Relaxed structures from a DFT study of the reaction C2H2(g) → C2H2* (addition to dangling bonds; one C atom bonds to each site) at two neighbouring atoms of a step's edge (bare Si and bare Si) on otherwise H-covered Si(001)-2×1 with unrebonded SB steps

They can include metastable forms and reference structures, such as a clean host or a free molecule. Learned potentials proposed many of the starting structures, and made any amorphous part.

A slab (C2H100Si204, net moment 2 μB), relaxed in r2SCAN+rVV10 with the first 128 atoms held:
306
Lattice="15.3748 0 0 0 30.7495 0 0 0 25" pbc="T T F"
H 1.922 0.789 6
H 5.766 0.789 6
H 9.609 0.789 6
H 13.453 0.789 6
H 1.922 3.055 6
H 5.766 3.055 6
H 9.609 3.055 6
H 13.453 3.055 6
H 1.922 4.633 6
H 5.766 4.633 6
H 9.609 4.633 6
H 13.453 4.633 6
H 1.922 6.899 6
H 5.766 6.899 6
H 9.609 6.899 6
H 13.453 6.899 6
H 1.922 8.476 6
H 5.766 8.476 6
H 9.609 8.476 6
H 13.453 8.476 6
H 1.922 10.742 6
H 5.766 10.742 6
H 9.609 10.742 6
H 13.453 10.742 6
H 1.922 12.32 6
H 5.766 12.32 6
H 9.609 12.32 6
H 13.453 12.32 6
H 1.922 14.586 6
H 5.766 14.586 6
H 9.609 14.586 6
H 13.453 14.586 6
H 1.922 16.164 6
H 5.766 16.164 6
H 9.609 16.164 6
H 13.453 16.164 6
H 1.922 18.43 6
H 5.766 18.43 6
H 9.609 18.43 6
H 13.453 18.43 6
H 1.922 20.007 6
H 5.766 20.007 6
H 9.609 20.007 6
H 13.453 20.007 6
H 1.922 22.273 6
H 5.766 22.273 6
H 9.609 22.273 6
H 13.453 22.273 6
H 1.922 23.851 6
H 5.766 23.851 6
H 9.609 23.851 6
H 13.453 23.851 6
H 1.922 26.117 6
H 5.766 26.117 6
H 9.609 26.117 6
H 13.453 26.117 6
H 1.922 27.695 6
H 5.766 27.695 6
H 9.609 27.695 6
H 13.453 27.695 6
H 1.922 29.961 6
H 5.766 29.961 6
H 9.609 29.961 6
H 13.453 29.961 6
Si 1.922 1.922 6.968
Si 5.766 1.922 6.968
Si 9.609 1.922 6.968
Si 13.453 1.922 6.968
Si 1.922 5.766 6.968
Si 5.766 5.766 6.968
Si 9.609 5.766 6.968
Si 13.453 5.766 6.968
Si 1.922 9.609 6.968
Si 5.766 9.609 6.968
Si 9.609 9.609 6.968
Si 13.453 9.609 6.968
Si 1.922 13.453 6.968
Si 5.766 13.453 6.968
Si 9.609 13.453 6.968
Si 13.453 13.453 6.968
Si 1.922 17.297 6.968
Si 5.766 17.297 6.968
Si 9.609 17.297 6.968
Si 13.453 17.297 6.968
Si 1.922 21.14 6.968
Si 5.766 21.14 6.968
Si 9.609 21.14 6.968
Si 13.453 21.14 6.968
Si 1.922 24.984 6.968
Si 5.766 24.984 6.968
Si 9.609 24.984 6.968
Si 13.453 24.984 6.968
Si 1.922 28.828 6.968
Si 5.766 28.828 6.968
Si 9.609 28.828 6.968
Si 13.453 28.828 6.968
Si 0 1.922 8.327
Si 3.844 1.922 8.327
Si 7.687 1.922 8.327
Si 11.531 1.922 8.327
Si 0 5.766 8.327
Si 3.844 5.766 8.327
Si 7.687 5.766 8.327
Si 11.531 5.766 8.327
Si 0 9.609 8.327
Si 3.844 9.609 8.327
Si 7.687 9.609 8.327
Si 11.531 9.609 8.327
Si 0 13.453 8.327
Si 3.844 13.453 8.327
Si 7.687 13.453 8.327
Si 11.531 13.453 8.327
Si 0 17.297 8.327
Si 3.844 17.297 8.327
Si 7.687 17.297 8.327
Si 11.531 17.297 8.327
Si 0 21.14 8.327
Si 3.844 21.14 8.327
Si 7.687 21.14 8.327
Si 11.531 21.14 8.327
Si 0 24.984 8.327
Si 3.844 24.984 8.327
Si 7.687 24.984 8.327
Si 11.531 24.984 8.327
Si 0 28.828 8.327
Si 3.844 28.828 8.327
Si 7.687 28.828 8.327
Si 11.531 28.828 8.327
Si 0 0.002 9.624
Si 3.844 0.002 9.624
Si 7.688 0.002 9.624
Si 11.531 0.002 9.624
Si 0 7.686 9.624
Si 3.844 7.686 9.624
Si 7.688 7.686 9.625
Si 11.53 7.686 9.625
Si 0 3.844 9.746
Si 3.843 3.844 9.746
Si 7.688 3.844 9.746
Si 11.53 3.844 9.746
Si 3.86 11.514 9.714
Si 7.672 11.514 9.714
Si 11.548 11.514 9.714
Si 15.357 11.514 9.714
Si 3.861 15.372 9.684
Si 7.666 15.371 9.686
Si 11.555 15.37 9.687
Si 15.357 15.373 9.684
Si 3.878 19.218 9.683
Si 7.655 19.217 9.684
Si 11.564 19.217 9.684
Si 15.34 19.218 9.683
Si 3.864 23.065 9.686
Si 7.667 23.065 9.686
Si 11.551 23.065 9.686
Si 15.355 23.065 9.686
Si 3.861 26.923 9.714
Si 7.67 26.923 9.714
Si 11.548 26.923 9.714
Si 15.358 26.923 9.714
Si 1.922 0.021 10.932
Si 5.766 0.006 10.932
Si 9.609 0.021 10.932
Si 13.453 0.006 10.932
Si 1.922 7.666 10.932
Si 5.766 7.68 10.932
Si 9.609 7.667 10.935
Si 13.453 7.68 10.932
Si 1.922 15.328 10.994
Si 9.61 15.324 10.99
Si 1.922 19.218 10.953
Si 9.61 19.211 10.959
Si 1.922 23.109 10.995
Si 9.609 23.107 10.994
Si 1.921 11.443 11.052
Si 9.61 11.439 11.051
Si 5.766 11.515 11.138
Si 13.453 11.516 11.139
Si 5.763 15.388 11.097
Si 13.457 15.386 11.098
Si 5.767 19.216 11.127
Si 13.452 19.214 11.128
Si 5.766 23.05 11.1
Si 13.453 23.05 11.1
Si 5.765 26.918 11.14
Si 13.453 26.918 11.14
Si 1.922 26.994 11.052
Si 9.609 26.993 11.052
Si 1.922 3.844 11.153
Si 5.766 3.844 11.152
Si 9.609 3.845 11.156
Si 13.452 3.844 11.152
Si 1.921 13.383 12.333
Si 9.612 13.37 12.341
Si 1.922 17.286 12.268
Si 9.611 17.274 12.275
Si 1.922 21.15 12.268
Si 9.61 21.147 12.268
Si 1.922 25.054 12.334
Si 9.609 25.053 12.333
Si 1.922 1.831 12.416
Si 5.766 1.825 12.411
Si 9.609 1.831 12.417
Si 13.453 1.825 12.411
Si 1.922 5.856 12.416
Si 5.767 5.863 12.413
Si 9.609 5.858 12.42
Si 13.452 5.862 12.412
Si 1.922 9.488 12.399
Si 5.766 9.502 12.407
Si 9.609 9.49 12.401
Si 13.453 9.502 12.406
Si 1.922 28.949 12.399
Si 5.765 28.934 12.407
Si 9.609 28.949 12.399
Si 13.453 28.934 12.407
Si 5.76 13.476 12.492
Si 13.456 13.476 12.496
Si 5.768 17.291 12.526
Si 13.45 17.289 12.527
Si 5.766 21.141 12.522
Si 13.453 21.141 12.522
Si 5.766 24.955 12.496
Si 13.453 24.955 12.496
Si -0.001 1.21 13.629
Si 3.845 1.21 13.629
Si 7.687 1.21 13.629
Si 11.532 1.21 13.629
Si -0.001 6.477 13.628
Si 3.845 6.477 13.629
Si 7.686 6.483 13.632
Si 11.532 6.481 13.631
Si 0 8.888 13.622
Si 3.843 8.889 13.623
Si 7.688 8.897 13.627
Si 11.531 8.895 13.624
Si 0 29.548 13.624
Si 3.843 29.548 13.624
Si 7.688 29.548 13.624
Si 11.531 29.548 13.624
Si 7.756 13.532 13.729
Si 11.463 13.523 13.738
Si 0.072 13.479 13.77
Si 3.771 13.48 13.769
Si 0.111 17.297 13.762
Si 3.733 17.298 13.761
Si 7.8 17.294 13.768
Si 11.419 17.291 13.772
Si 0.111 21.139 13.761
Si 3.733 21.139 13.761
Si 7.799 21.14 13.761
Si 11.42 21.141 13.761
Si 0.071 24.956 13.768
Si 3.773 24.956 13.768
Si 7.759 24.957 13.768
Si 11.46 24.958 13.768
H 0.092 12.262 14.643
H 3.755 12.263 14.641
H 0.087 26.173 14.64
H 3.756 26.173 14.64
H 7.775 26.175 14.638
H 11.443 26.176 14.638
H 3.847 1.738 15.025
H 7.684 1.737 15.025
H 11.535 1.738 15.025
H 15.372 1.738 15.025
H 15.372 5.95 15.025
H 3.847 5.95 15.026
H 7.683 5.954 15.029
H 11.536 5.954 15.028
H 0.007 9.419 15.018
H 3.836 9.419 15.018
H 7.693 9.432 15.02
H 11.528 9.425 15.02
Si 0.717 15.387 14.997
Si 3.128 15.388 14.996
Si 8.408 15.38 15.011
Si 10.812 15.376 15.014
Si 0.718 19.218 14.98
Si 3.126 19.218 14.98
Si 8.407 19.22 14.981
Si 10.813 19.221 14.981
Si 0.716 23.049 14.996
Si 3.128 23.049 14.996
Si 8.404 23.05 14.996
Si 10.815 23.051 14.996
H 0.008 29.018 15.019
H 3.836 29.018 15.019
H 7.695 29.018 15.019
H 11.523 29.018 15.019
H 0.182 15.405 16.391
H 3.666 15.404 16.389
H 7.854 15.398 16.397
H 11.356 15.394 16.403
H 0.182 19.218 16.373
H 3.663 19.218 16.373
H 7.869 19.222 16.374
H 11.349 19.224 16.374
H 0.18 23.031 16.389
H 3.664 23.031 16.389
H 7.867 23.031 16.389
H 11.351 23.032 16.389
H 11.18 11.736 16.647
C 10.128 11.88 16.699
C 8.94 12.036 16.768
H 7.887 12.164 16.84
